Relaxed structures: Fm-3m Co2MnSi(110) on Fd-3m YPt2(110)

2 cells of Co2MnSi(110) on 1 of YPt2(110), with [001] along [1-10]; the film is strained by −3.2% and −3.2% in the plane and +3.5% along its normal. The learned potential PET-MAD placed the film on the substrate, for up to three pairs of terminations. DFT then relaxed up to 6 Å on each side of the interface, with the rest of the substrate held and the rest of the film rigid, and the same atoms of each slab alone.

The interface (24 Co, 12 Mn, 20 Pt, 12 Si and 10 Y atoms), relaxed in r2SCAN+rVV10:
78
Lattice="5.3971 0 0 0 7.6326 0 0 0 38.4" pbc="T T F"
Y 2.7 3.676 7.171
Y 0.004 5.869 7.168
Pt 4.052 0.95 7.5
Pt 1.351 0.961 7.5
Pt 5.393 3.143 8.108
Pt 2.696 6.404 8.111
Pt 1.355 4.763 9.79
Pt 4.054 4.778 9.788
Y 0.008 0.009 9.882
Y 2.706 1.896 9.882
Pt 5.395 2.851 11.062
Pt 2.699 6.691 11.062
Pt 1.349 0.954 12.43
Pt 4.048 0.954 12.43
Y 2.699 3.816 12.43
Y 0 5.724 12.43
Pt 0 2.862 13.779
Pt 2.699 6.679 13.779
Pt 1.347 4.771 15.074
Pt 4.045 4.769 15.084
Y 2.698 1.953 15.2
Y 0.001 7.582 15.206
Pt 0.018 2.936 16.444
Pt 2.678 6.606 16.446
Pt 4.055 0.952 17.654
Pt 1.357 0.961 17.761
Y 2.675 3.697 18.183
Y 0.04 5.853 18.202
Pt 5.312 2.924 19.052
Pt 2.794 6.625 19.054
Co 2.759 0.919 20.931
Co 5.35 0.999 20.93
Mn 1.419 2.864 21.023
Co 2.725 4.793 21.026
Co 5.383 4.759 21.028
Mn 1.293 6.688 21.027
Si 4.008 2.901 21.095
Si 4.1 6.65 21.097
Si 1.356 0.96 22.962
Mn 4.055 0.96 22.975
Co 0.027 2.862 23.025
Co 2.69 2.868 23.049
Si 1.356 4.776 22.989
Mn 4.054 4.776 23.022
Co 2.686 6.689 23.026
Co 0.022 6.684 23.051
Co 2.716 0.961 25.009
Co 5.394 0.959 25.009
Mn 1.353 2.866 25.035
Si 4.059 2.865 25.027
Co 2.713 4.775 25.022
Co 5.396 4.777 25.022
Mn 1.36 6.686 25.035
Si 4.05 6.687 25.028
Si 1.356 0.958 27.026
Mn 4.055 0.958 27.026
Co 0.007 2.866 27.026
Co 2.705 2.866 27.026
Si 1.356 4.774 27.026
Mn 4.055 4.774 27.026
Co 0.007 6.682 27.026
Co 2.705 6.682 27.026
Co 0.007 0.958 29.065
Co 2.705 0.958 29.065
Mn 1.356 2.866 29.065
Si 4.055 2.866 29.065
Co 0.007 4.774 29.065
Co 2.705 4.774 29.065
Mn 1.356 6.682 29.065
Si 4.055 6.682 29.065
Si 1.356 0.958 31.104
Mn 4.055 0.958 31.104
Co 0.007 2.866 31.104
Co 2.705 2.866 31.104
Si 1.356 4.774 31.104
Mn 4.055 4.774 31.104
Co 0.007 6.682 31.104
Co 2.705 6.682 31.104

The strained slab of Fm-3m Co2MnSi(110) alone (24 Co, 12 Mn and 12 Si atoms), relaxed in r2SCAN+rVV10:
48
Lattice="5.3971 0 0 0 7.6326 0 0 0 24" pbc="T T F"
Mn 1.358 2.857 6.901
Mn 1.358 6.673 6.901
Co 2.777 0.949 7.023
Co 5.335 0.949 7.023
Co 2.777 4.765 7.023
Co 5.335 4.765 7.023
Si 4.056 2.857 7.082
Si 4.056 6.673 7.082
Si 1.358 0.949 8.974
Mn 4.056 0.949 9.028
Co 0.035 2.857 9.013
Co 2.68 2.857 9.013
Si 1.358 4.765 8.974
Mn 4.056 4.765 9.028
Co 0.035 6.673 9.013
Co 2.68 6.673 9.013
Co 0 0.949 11.018
Co 2.716 0.949 11.018
Mn 1.358 2.857 11.02
Si 4.056 2.857 11.006
Co 0 4.765 11.018
Co 2.716 4.765 11.018
Mn 1.358 6.673 11.02
Si 4.056 6.673 11.006
Si 1.358 0.949 13.019
Mn 4.056 0.949 13.019
Co 0.009 2.857 13.019
Co 2.707 2.857 13.019
Si 1.358 4.765 13.019
Mn 4.056 4.765 13.019
Co 0.009 6.673 13.019
Co 2.707 6.673 13.019
Co 0.009 0.949 15.058
Co 2.707 0.949 15.058
Mn 1.358 2.857 15.058
Si 4.056 2.857 15.058
Co 0.009 4.765 15.058
Co 2.707 4.765 15.058
Mn 1.358 6.673 15.058
Si 4.056 6.673 15.058
Si 1.358 0.949 17.097
Mn 4.056 0.949 17.097
Co 0.009 2.857 17.097
Co 2.707 2.857 17.097
Si 1.358 4.765 17.097
Mn 4.056 4.765 17.097
Co 0.009 6.673 17.097
Co 2.707 6.673 17.097

The interface (24 Co, 12 Mn, 20 Pt, 12 Si and 10 Y atoms), relaxed in r2SCAN+rVV10:
78
Lattice="5.3971 0 0 0 7.6326 0 0 0 38.4" pbc="T T F"
Pt 2.7 7.082 6.815
Y 0.003 7.428 7.805
Y 2.7 1.998 7.852
Pt 1.338 4.702 8.225
Pt 4.061 4.707 8.226
Pt 5.395 2.526 8.925
Pt 2.697 6.668 9.377
Pt 1.348 0.966 10.659
Pt 4.051 0.961 10.662
Y 2.702 3.785 10.664
Y 0.003 5.72 10.686
Pt 0.001 2.923 11.876
Pt 2.697 6.707 12.016
Y 0 0 13.3
Y 2.699 1.908 13.3
Pt 1.349 4.77 13.3
Pt 4.048 4.77 13.3
Pt 2.716 6.808 14.583
Pt 5.383 2.811 14.663
Y 2.67 3.789 15.86
Pt 1.351 0.958 16.094
Y 5.35 5.741 16.063
Pt 4.04 0.962 16.157
Pt 2.587 6.35 17.122
Pt 0.057 3.01 17.445
Y 0.095 0.164 18.794
Y 2.76 2.395 18.761
Pt 4.097 4.901 18.886
Pt 1.32 4.881 19.081
Pt 2.817 7.289 19.483
Mn 2.838 5.041 21.233
Co 1.386 3.137 21.329
Co 4.279 3.139 21.299
Si 0.122 5.084 21.327
Mn 2.835 1.266 21.433
Co 1.425 6.972 21.507
Co 4.231 6.977 21.523
Si 0.131 1.233 21.6
Si 2.828 3.156 23.338
Mn 0.127 3.157 23.402
Co 1.5 5.05 23.372
Co 4.155 5.049 23.371
Si 2.827 6.952 23.438
Co 1.503 1.242 23.48
Co 4.154 1.242 23.483
Mn 0.132 6.95 23.474
Si 0.13 1.244 25.448
Co 1.471 3.15 25.421
Co 4.184 3.149 25.422
Si 0.13 5.048 25.405
Mn 2.828 5.05 25.41
Co 1.472 6.96 25.448
Co 4.185 6.96 25.447
Mn 2.828 1.242 25.462
Co 1.479 1.24 27.439
Co 4.177 1.24 27.439
Mn 0.129 3.148 27.439
Si 2.828 3.148 27.439
Co 1.479 5.056 27.439
Co 4.177 5.056 27.439
Mn 0.129 6.964 27.439
Si 2.828 6.964 27.439
Si 0.129 1.24 29.477
Mn 2.828 1.24 29.477
Co 1.479 3.148 29.477
Co 4.177 3.148 29.477
Si 0.129 5.056 29.477
Mn 2.828 5.056 29.477
Co 1.479 6.964 29.477
Co 4.177 6.964 29.477
Co 1.479 1.24 31.516
Co 4.177 1.24 31.516
Mn 0.129 3.148 31.516
Si 2.828 3.148 31.516
Co 1.479 5.056 31.516
Co 4.177 5.056 31.516
Mn 0.129 6.964 31.516
Si 2.828 6.964 31.516

The interface (24 Co, 12 Mn, 20 Pt, 12 Si and 10 Y atoms), relaxed in r2SCAN+rVV10:
78
Lattice="5.3971 0 0 0 7.6326 0 0 0 38.4" pbc="T T F"
Pt 5.391 2.519 6.998
Pt 2.693 7.035 7.004
Y 2.693 2.052 7.922
Y 5.394 7.498 7.927
Pt 1.345 4.776 8.268
Pt 4.043 4.769 8.267
Pt 0.001 2.881 9.579
Pt 2.699 6.658 9.584
Pt 1.353 0.957 10.879
Pt 4.052 0.952 10.881
Y 2.7 3.793 10.863
Y 0 5.747 10.864
Pt 0 2.862 12.213
Pt 2.699 6.679 12.213
Y 0 0 13.563
Y 2.699 1.908 13.563
Pt 1.349 4.77 13.563
Pt 4.048 4.77 13.563
Pt 0 2.866 14.928
Pt 2.698 6.702 14.889
Y 0 5.635 16.136
Pt 1.349 0.958 16.219
Pt 4.05 0.956 16.218
Y 2.698 3.844 16.165
Pt 2.699 6.662 17.602
Pt 0 2.823 17.707
Y 2.699 1.98 18.733
Y 0 7.434 18.652
Pt 1.362 4.775 18.954
Pt 4.032 4.773 18.953
Mn 5.394 1.211 21.115
Si 2.695 4.975 21.139
Mn 5.394 5.024 21.106
Co 1.439 6.932 21.069
Co 3.951 6.932 21.068
Co 1.367 3.089 21.167
Co 4.024 3.089 21.168
Si 2.695 1.202 21.398
Si 5.394 3.12 23.145
Co 1.327 5.022 23.143
Co 4.063 5.022 23.143
Si 5.394 6.921 23.099
Co 1.308 1.202 23.206
Co 4.082 1.202 23.206
Mn 2.695 3.119 23.165
Mn 2.695 6.921 23.157
Si 2.695 1.205 25.177
Mn 5.394 1.205 25.201
Co 1.355 3.115 25.167
Co 4.035 3.115 25.167
Si 2.695 5.024 25.157
Mn 5.394 5.024 25.164
Co 1.353 6.931 25.166
Co 4.038 6.931 25.166
Co 1.346 1.208 27.176
Co 4.044 1.208 27.176
Mn 2.695 3.116 27.176
Si 5.394 3.116 27.176
Co 1.346 5.024 27.176
Co 4.044 5.024 27.176
Mn 2.695 6.932 27.176
Si 5.394 6.932 27.176
Si 2.695 1.208 29.215
Mn 5.394 1.208 29.215
Co 1.346 3.116 29.215
Co 4.044 3.116 29.215
Si 2.695 5.024 29.215
Mn 5.394 5.024 29.215
Co 1.346 6.932 29.215
Co 4.044 6.932 29.215
Co 1.346 1.208 31.253
Co 4.044 1.208 31.253
Mn 2.695 3.116 31.253
Si 5.394 3.116 31.253
Co 1.346 5.024 31.253
Co 4.044 5.024 31.253
Mn 2.695 6.932 31.253
Si 5.394 6.932 31.253
